Relaxed structures from a DFT study of C2H5 adsorbed on Mo/N-terminated β-Mo2N(001)

They can include metastable forms and reference structures, such as a clean host or a free molecule. Learned potentials proposed many of the starting structures, and made any amorphous part.

A slab (C2H5Mo72N36), relaxed in rev-vdW-DF2 with the first 72 atoms held:
115
Lattice="12.0037 0 0 -3.0009 9.0027 0 0 0 27.5" pbc="T T F"
Mo 1.511 1.5 6
Mo 7.512 1.5 6
Mo -1.49 4.501 6
Mo 4.511 4.501 6
Mo 1.51 7.502 6
Mo 7.512 7.502 6
N 0.01 0 6.094
N 6.012 0 6.094
N 3.011 3.001 6.094
N 9.013 3.001 6.094
N 0.01 6.002 6.094
N 6.012 6.002 6.094
Mo 4.511 1.5 6.189
Mo 10.513 1.5 6.189
Mo 1.511 4.501 6.189
Mo 7.512 4.501 6.189
Mo -1.49 7.502 6.189
Mo 4.511 7.502 6.189
Mo 3.011 0 7.997
Mo 9.013 0 7.997
Mo 0.01 3.001 7.997
Mo 6.012 3.001 7.997
Mo 3.011 6.002 7.997
Mo 9.013 6.002 7.997
N 1.511 1.5 8.091
N 7.512 1.5 8.091
N -1.49 4.501 8.091
N 4.511 4.501 8.091
N 1.51 7.502 8.091
N 7.512 7.502 8.091
Mo 0.01 0 8.185
Mo 6.012 0 8.185
Mo 3.011 3.001 8.185
Mo 9.013 3.001 8.185
Mo 0.01 6.002 8.185
Mo 6.012 6.002 8.185
Mo 4.511 1.5 9.993
Mo 10.513 1.5 9.993
Mo 1.511 4.501 9.993
Mo 7.512 4.501 9.993
Mo -1.49 7.502 9.993
Mo 4.511 7.502 9.993
N 3.011 0 10.088
N 9.013 0 10.088
N 0.01 3.001 10.088
N 6.012 3.001 10.088
N 3.011 6.002 10.088
N 9.013 6.002 10.088
Mo 1.511 1.5 10.182
Mo 7.512 1.5 10.182
Mo -1.49 4.501 10.182
Mo 4.511 4.501 10.182
Mo 1.51 7.502 10.182
Mo 7.512 7.502 10.182
Mo 0.01 0 11.99
Mo 6.012 0 11.99
Mo 3.011 3.001 11.99
Mo 9.013 3.001 11.99
Mo 0.01 6.002 11.99
Mo 6.012 6.002 11.99
N 4.511 1.5 12.084
N 10.513 1.5 12.084
N 1.511 4.501 12.084
N 7.512 4.501 12.084
N -1.49 7.502 12.084
N 4.511 7.502 12.084
Mo 3.011 0 12.178
Mo 9.013 0 12.178
Mo 0.01 3.001 12.178
Mo 6.012 3.001 12.178
Mo 3.011 6.002 12.178
Mo 9.013 6.002 12.178
N 3.012 3.009 14.049
Mo 1.515 1.505 14.125
N 9.016 3 14.059
N 0.009 6.005 14.064
N 6.015 6 14.068
N -2.988 9.001 14.052
N 3.013 8.998 14.051
Mo 7.513 1.5 14.151
Mo -1.505 4.516 14.16
Mo 4.488 4.498 14.175
Mo -1.527 7.469 14.243
Mo 1.5 7.507 14.166
Mo 7.507 7.503 14.163
Mo 4.514 1.482 14.253
Mo 10.522 1.501 14.259
Mo 1.521 4.495 14.275
Mo 7.51 4.492 14.266
Mo 4.501 7.485 14.269
Mo 9.022 0.008 15.977
Mo 3.077 0.115 16.044
Mo -0.003 3.032 15.978
Mo 6.043 3.022 15.959
Mo 3.021 5.997 16.007
Mo 9.014 6.016 15.984
Mo 8.977 8.966 16.049
Mo 3.061 2.881 16.101
Mo 9.039 2.985 16.056
Mo 0.014 5.991 16.057
Mo 6.008 5.999 16.065
Mo 3.037 8.961 16.056
N 1.407 1.506 16.23
N 7.515 1.496 16.304
N 4.508 4.485 16.322
N 10.491 4.522 16.338
N 1.506 7.487 16.322
N 7.487 7.483 16.344
C 3.54 1.248 17.961
H 3.201 2.323 18.159
H 5.396 0.107 18.36
H 5.595 1.889 18.419
H 2.737 0.711 18.505
C 4.894 1.065 18.644
H 4.819 1.01 19.745

A slab (C2H5Mo72N36), relaxed in rev-vdW-DF2 with the first 72 atoms held:
115
Lattice="12.0037 0 0 -3.0009 9.0027 0 0 0 27.5" pbc="T T F"
Mo 1.511 1.5 6
Mo 7.512 1.5 6
Mo -1.49 4.501 6
Mo 4.511 4.501 6
Mo 1.51 7.502 6
Mo 7.512 7.502 6
N 0.01 0 6.094
N 6.012 0 6.094
N 3.011 3.001 6.094
N 9.013 3.001 6.094
N 0.01 6.002 6.094
N 6.012 6.002 6.094
Mo 4.511 1.5 6.189
Mo 10.513 1.5 6.189
Mo 1.511 4.501 6.189
Mo 7.512 4.501 6.189
Mo -1.49 7.502 6.189
Mo 4.511 7.502 6.189
Mo 3.011 0 7.997
Mo 9.013 0 7.997
Mo 0.01 3.001 7.997
Mo 6.012 3.001 7.997
Mo 3.011 6.002 7.997
Mo 9.013 6.002 7.997
N 1.511 1.5 8.091
N 7.512 1.5 8.091
N -1.49 4.501 8.091
N 4.511 4.501 8.091
N 1.51 7.502 8.091
N 7.512 7.502 8.091
Mo 0.01 0 8.185
Mo 6.012 0 8.185
Mo 3.011 3.001 8.185
Mo 9.013 3.001 8.185
Mo 0.01 6.002 8.185
Mo 6.012 6.002 8.185
Mo 4.511 1.5 9.993
Mo 10.513 1.5 9.993
Mo 1.511 4.501 9.993
Mo 7.512 4.501 9.993
Mo -1.49 7.502 9.993
Mo 4.511 7.502 9.993
N 3.011 0 10.088
N 9.013 0 10.088
N 0.01 3.001 10.088
N 6.012 3.001 10.088
N 3.011 6.002 10.088
N 9.013 6.002 10.088
Mo 1.511 1.5 10.182
Mo 7.512 1.5 10.182
Mo -1.49 4.501 10.182
Mo 4.511 4.501 10.182
Mo 1.51 7.502 10.182
Mo 7.512 7.502 10.182
Mo 0.01 0 11.99
Mo 6.012 0 11.99
Mo 3.011 3.001 11.99
Mo 9.013 3.001 11.99
Mo 0.01 6.002 11.99
Mo 6.012 6.002 11.99
N 4.511 1.5 12.084
N 10.513 1.5 12.084
N 1.511 4.501 12.084
N 7.512 4.501 12.084
N -1.49 7.502 12.084
N 4.511 7.502 12.084
Mo 3.011 0 12.178
Mo 9.013 0 12.178
Mo 0.01 3.001 12.178
Mo 6.012 3.001 12.178
Mo 3.011 6.002 12.178
Mo 9.013 6.002 12.178
N 0.015 0.002 14.04
N 6.013 0 14.064
N 3.013 3.001 14.067
N 9.014 3.002 14.06
Mo -1.485 4.492 14.143
N 0.011 6.006 14.057
N 6.014 5.998 14.051
Mo 7.514 7.505 14.12
Mo 1.501 1.494 14.164
Mo 7.511 1.505 14.159
Mo 4.512 4.499 14.162
Mo 1.513 7.502 14.162
Mo 4.511 1.496 14.267
Mo 10.522 1.498 14.276
Mo 1.505 4.488 14.263
Mo 7.501 4.492 14.262
Mo -1.495 7.493 14.276
Mo 4.518 7.509 14.261
Mo 3.036 0.01 15.967
Mo 9.006 0.007 15.979
Mo 0.02 3.014 15.992
Mo 6.014 3.002 15.979
Mo 0.041 5.973 16.049
Mo 3.014 6.006 15.976
Mo 5.969 5.991 16.046
Mo 9.041 6.053 16.05
Mo 3.013 3.005 16.064
Mo 9.019 2.981 16.053
Mo -2.994 9.002 16.072
Mo 3.018 8.99 16.061
N 7.467 7.507 16.237
N 1.517 1.494 16.317
N 7.502 1.506 16.333
N -1.48 4.483 16.299
N 4.5 4.493 16.341
N 1.511 7.495 16.336
C 9.159 6.418 18.235
H 8.702 8.603 18.174
H -1.543 8.173 18.424
H 8.193 6.081 18.649
C -2.579 7.863 18.64
H 9.936 5.764 18.666
H 9.246 8.069 19.713

A slab (C2H5Mo72N36), relaxed in rev-vdW-DF2 with the first 72 atoms held:
115
Lattice="12.0037 0 0 -3.0009 9.0027 0 0 0 27.5" pbc="T T F"
Mo 1.511 1.5 6
Mo 7.512 1.5 6
Mo -1.49 4.501 6
Mo 4.511 4.501 6
Mo 1.51 7.502 6
Mo 7.512 7.502 6
N 0.01 0 6.094
N 6.012 0 6.094
N 3.011 3.001 6.094
N 9.013 3.001 6.094
N 0.01 6.002 6.094
N 6.012 6.002 6.094
Mo 4.511 1.5 6.189
Mo 10.513 1.5 6.189
Mo 1.511 4.501 6.189
Mo 7.512 4.501 6.189
Mo -1.49 7.502 6.189
Mo 4.511 7.502 6.189
Mo 3.011 0 7.997
Mo 9.013 0 7.997
Mo 0.01 3.001 7.997
Mo 6.012 3.001 7.997
Mo 3.011 6.002 7.997
Mo 9.013 6.002 7.997
N 1.511 1.5 8.091
N 7.512 1.5 8.091
N -1.49 4.501 8.091
N 4.511 4.501 8.091
N 1.51 7.502 8.091
N 7.512 7.502 8.091
Mo 0.01 0 8.185
Mo 6.012 0 8.185
Mo 3.011 3.001 8.185
Mo 9.013 3.001 8.185
Mo 0.01 6.002 8.185
Mo 6.012 6.002 8.185
Mo 4.511 1.5 9.993
Mo 10.513 1.5 9.993
Mo 1.511 4.501 9.993
Mo 7.512 4.501 9.993
Mo -1.49 7.502 9.993
Mo 4.511 7.502 9.993
N 3.011 0 10.088
N 9.013 0 10.088
N 0.01 3.001 10.088
N 6.012 3.001 10.088
N 3.011 6.002 10.088
N 9.013 6.002 10.088
Mo 1.511 1.5 10.182
Mo 7.512 1.5 10.182
Mo -1.49 4.501 10.182
Mo 4.511 4.501 10.182
Mo 1.51 7.502 10.182
Mo 7.512 7.502 10.182
Mo 0.01 0 11.99
Mo 6.012 0 11.99
Mo 3.011 3.001 11.99
Mo 9.013 3.001 11.99
Mo 0.01 6.002 11.99
Mo 6.012 6.002 11.99
N 4.511 1.5 12.084
N 10.513 1.5 12.084
N 1.511 4.501 12.084
N 7.512 4.501 12.084
N -1.49 7.502 12.084
N 4.511 7.502 12.084
Mo 3.011 0 12.178
Mo 9.013 0 12.178
Mo 0.01 3.001 12.178
Mo 6.012 3.001 12.178
Mo 3.011 6.002 12.178
Mo 9.013 6.002 12.178
N 3.008 2.996 14.047
Mo 7.526 1.487 14.149
N 9.01 3.003 14.057
N 0.016 6.007 14.06
N 5.998 5.999 14.054
N -2.995 9 14.065
N 3.009 8.996 14.061
Mo 1.53 1.508 14.164
Mo -1.49 4.495 14.156
Mo 1.465 4.484 14.232
Mo 4.492 4.504 14.151
Mo 1.557 7.463 14.2
Mo 4.552 7.544 14.237
Mo 7.525 7.495 14.16
Mo 4.51 1.508 14.266
Mo 10.513 1.51 14.268
Mo 7.497 4.503 14.258
Mo -1.483 7.517 14.266
Mo 3.005 0.02 16.001
Mo -0.023 2.985 15.963
Mo 6.029 2.97 15.988
Mo 9.011 5.992 15.985
Mo 6.05 6.054 16.047
Mo 6.009 8.988 15.986
Mo 6.002 0.021 16.056
Mo 8.977 3.032 16.055
Mo 2.949 3.09 16.087
Mo -0.03 6.055 16.053
Mo -2.993 9.002 16.064
Mo 2.979 5.918 16.151
N 1.499 1.508 16.314
N 7.542 1.478 16.329
N -1.492 4.503 16.322
N 4.614 4.478 16.255
N 1.492 7.529 16.346
N 7.542 7.517 16.346
C 2.35 4.597 17.893
H 3.604 6.517 17.946
H 2.793 3.577 18.148
H 1.303 4.578 18.221
C 3.158 5.661 18.607
H 4.07 5.273 19.081
H 2.553 6.227 19.328

A slab (C2H5Mo72N36), relaxed in rev-vdW-DF2 with the first 72 atoms held:
115
Lattice="12.0037 0 0 -3.0009 9.0027 0 0 0 27.5" pbc="T T F"
Mo 1.511 1.5 6
Mo 7.512 1.5 6
Mo -1.49 4.501 6
Mo 4.511 4.501 6
Mo 1.51 7.502 6
Mo 7.512 7.502 6
N 0.01 0 6.094
N 6.012 0 6.094
N 3.011 3.001 6.094
N 9.013 3.001 6.094
N 0.01 6.002 6.094
N 6.012 6.002 6.094
Mo 4.511 1.5 6.189
Mo 10.513 1.5 6.189
Mo 1.511 4.501 6.189
Mo 7.512 4.501 6.189
Mo -1.49 7.502 6.189
Mo 4.511 7.502 6.189
Mo 3.011 0 7.997
Mo 9.013 0 7.997
Mo 0.01 3.001 7.997
Mo 6.012 3.001 7.997
Mo 3.011 6.002 7.997
Mo 9.013 6.002 7.997
N 1.511 1.5 8.091
N 7.512 1.5 8.091
N -1.49 4.501 8.091
N 4.511 4.501 8.091
N 1.51 7.502 8.091
N 7.512 7.502 8.091
Mo 0.01 0 8.185
Mo 6.012 0 8.185
Mo 3.011 3.001 8.185
Mo 9.013 3.001 8.185
Mo 0.01 6.002 8.185
Mo 6.012 6.002 8.185
Mo 4.511 1.5 9.993
Mo 10.513 1.5 9.993
Mo 1.511 4.501 9.993
Mo 7.512 4.501 9.993
Mo -1.49 7.502 9.993
Mo 4.511 7.502 9.993
N 3.011 0 10.088
N 9.013 0 10.088
N 0.01 3.001 10.088
N 6.012 3.001 10.088
N 3.011 6.002 10.088
N 9.013 6.002 10.088
Mo 1.511 1.5 10.182
Mo 7.512 1.5 10.182
Mo -1.49 4.501 10.182
Mo 4.511 4.501 10.182
Mo 1.51 7.502 10.182
Mo 7.512 7.502 10.182
Mo 0.01 0 11.99
Mo 6.012 0 11.99
Mo 3.011 3.001 11.99
Mo 9.013 3.001 11.99
Mo 0.01 6.002 11.99
Mo 6.012 6.002 11.99
N 4.511 1.5 12.084
N 10.513 1.5 12.084
N 1.511 4.501 12.084
N 7.512 4.501 12.084
N -1.49 7.502 12.084
N 4.511 7.502 12.084
Mo 3.011 0 12.178
Mo 9.013 0 12.178
Mo 0.01 3.001 12.178
Mo 6.012 3.001 12.178
Mo 3.011 6.002 12.178
Mo 9.013 6.002 12.178
N 9.011 2.995 14.048
N 0.009 0.001 14.063
N 6.009 0.002 14.068
N 3.007 3.003 14.06
Mo -1.495 4.498 14.117
N 0.008 6.006 14.051
N 6.008 6.008 14.052
Mo 1.523 1.487 14.16
Mo 7.536 1.503 14.175
Mo 4.51 4.505 14.153
Mo -1.455 7.535 14.244
Mo 1.514 7.503 14.163
Mo 7.514 7.507 14.158
Mo 4.509 1.506 14.265
Mo 10.495 1.507 14.281
Mo 1.502 4.499 14.259
Mo 7.51 4.518 14.254
Mo 4.523 7.518 14.272
Mo 9.002 -0.001 16.007
Mo 0.02 2.974 15.977
Mo 5.975 2.971 15.957
Mo 8.957 5.899 16.036
Mo 0.049 6.033 16.047
Mo 3.003 5.992 15.977
Mo 0.009 8.99 15.983
Mo 0.008 0.013 16.055
Mo 6.013 0.002 16.065
Mo 2.984 3.012 16.056
Mo 8.955 3.121 16.099
Mo 5.996 6.028 16.058
N -1.392 4.492 16.222
N 1.53 1.479 16.338
N 7.515 1.514 16.322
N 4.506 4.502 16.307
N 1.534 7.52 16.344
N 7.514 7.517 16.313
C 8.563 4.912 18.007
H 8.637 3.766 18.098
H 6.363 5.094 18.181
H 9.462 5.208 18.576
C 7.298 5.34 18.744
H 7.308 6.424 18.928
H 7.157 4.834 19.717

A slab (C2H5Mo72N36), relaxed in rev-vdW-DF2 with the first 72 atoms held:
115
Lattice="12.0037 0 0 -3.0009 9.0027 0 0 0 27.5" pbc="T T F"
Mo 1.511 1.5 6
Mo 7.512 1.5 6
Mo -1.49 4.501 6
Mo 4.511 4.501 6
Mo 1.51 7.502 6
Mo 7.512 7.502 6
N 0.01 0 6.094
N 6.012 0 6.094
N 3.011 3.001 6.094
N 9.013 3.001 6.094
N 0.01 6.002 6.094
N 6.012 6.002 6.094
Mo 4.511 1.5 6.189
Mo 10.513 1.5 6.189
Mo 1.511 4.501 6.189
Mo 7.512 4.501 6.189
Mo -1.49 7.502 6.189
Mo 4.511 7.502 6.189
Mo 3.011 0 7.997
Mo 9.013 0 7.997
Mo 0.01 3.001 7.997
Mo 6.012 3.001 7.997
Mo 3.011 6.002 7.997
Mo 9.013 6.002 7.997
N 1.511 1.5 8.091
N 7.512 1.5 8.091
N -1.49 4.501 8.091
N 4.511 4.501 8.091
N 1.51 7.502 8.091
N 7.512 7.502 8.091
Mo 0.01 0 8.185
Mo 6.012 0 8.185
Mo 3.011 3.001 8.185
Mo 9.013 3.001 8.185
Mo 0.01 6.002 8.185
Mo 6.012 6.002 8.185
Mo 4.511 1.5 9.993
Mo 10.513 1.5 9.993
Mo 1.511 4.501 9.993
Mo 7.512 4.501 9.993
Mo -1.49 7.502 9.993
Mo 4.511 7.502 9.993
N 3.011 0 10.088
N 9.013 0 10.088
N 0.01 3.001 10.088
N 6.012 3.001 10.088
N 3.011 6.002 10.088
N 9.013 6.002 10.088
Mo 1.511 1.5 10.182
Mo 7.512 1.5 10.182
Mo -1.49 4.501 10.182
Mo 4.511 4.501 10.182
Mo 1.51 7.502 10.182
Mo 7.512 7.502 10.182
Mo 0.01 0 11.99
Mo 6.012 0 11.99
Mo 3.011 3.001 11.99
Mo 9.013 3.001 11.99
Mo 0.01 6.002 11.99
Mo 6.012 6.002 11.99
N 4.511 1.5 12.084
N 10.513 1.5 12.084
N 1.511 4.501 12.084
N 7.512 4.501 12.084
N -1.49 7.502 12.084
N 4.511 7.502 12.084
Mo 3.011 0 12.178
Mo 9.013 0 12.178
Mo 0.01 3.001 12.178
Mo 6.012 3.001 12.178
Mo 3.011 6.002 12.178
Mo 9.013 6.002 12.178
N 0.014 6.009 14.039
N 6.013 0.001 14.066
N 3.011 3.003 14.066
N 9.009 3.005 14.053
Mo -1.489 4.504 14.119
N 6.011 6.001 14.058
Mo 7.504 7.507 14.142
N -2.989 9.001 14.057
Mo 1.514 1.5 14.16
Mo 7.508 1.503 14.161
Mo 4.51 4.502 14.164
Mo 1.509 7.489 14.165
Mo 4.511 1.501 14.268
Mo 10.512 1.5 14.263
Mo 1.507 4.508 14.27
Mo 7.5 4.489 14.261
Mo -1.499 7.495 14.275
Mo 4.508 7.504 14.265
Mo 3.023 0.017 15.964
Mo 9.017 -0.001 15.984
Mo 11.989 0.031 16.05
Mo 0.015 2.998 15.976
Mo 6.012 3.008 15.981
Mo 9.003 2.955 16.047
Mo 3.023 6.008 15.987
Mo 6.016 0.004 16.064
Mo 2.999 3.009 16.061
Mo 0.01 5.996 16.07
Mo 5.995 6.008 16.051
Mo 9.062 6.028 16.05
N 10.516 4.456 16.237
N 1.516 1.491 16.335
N 7.498 1.496 16.341
N 4.509 4.499 16.335
N 1.513 7.499 16.318
N 7.494 7.516 16.297
H -0.392 5.697 18.178
C 9.425 6.149 18.235
H -0.827 7.455 18.417
H 9.092 5.181 18.65
C -1.134 6.42 18.64
H 8.769 6.923 18.667
H -0.929 6.25 19.714
